Relaxed crystal structures

Pd2BrCl3 (P1), relaxed in r2SCAN+rVV10:
{"group": "P1", "cell": {"a": 5.631, "b": 3.866, "c": 6.546, "alpha": 88.69, "beta": 107.55, "gamma": 90.43}, "sites": [["Pd", "1a", 0, 0, 0], ["Pd", "1a", -0.0001, 0.5074, 0.5062], ["Br", "1a", 0.2713, 0.261, 0.3211], ["Cl", "1a", 0.7465, 0.7435, 0.691], ["Cl", "1a", 0.2529, 0.2459, 0.8161], ["Cl", "1a", 0.7492, 0.7605, 0.1897]]}
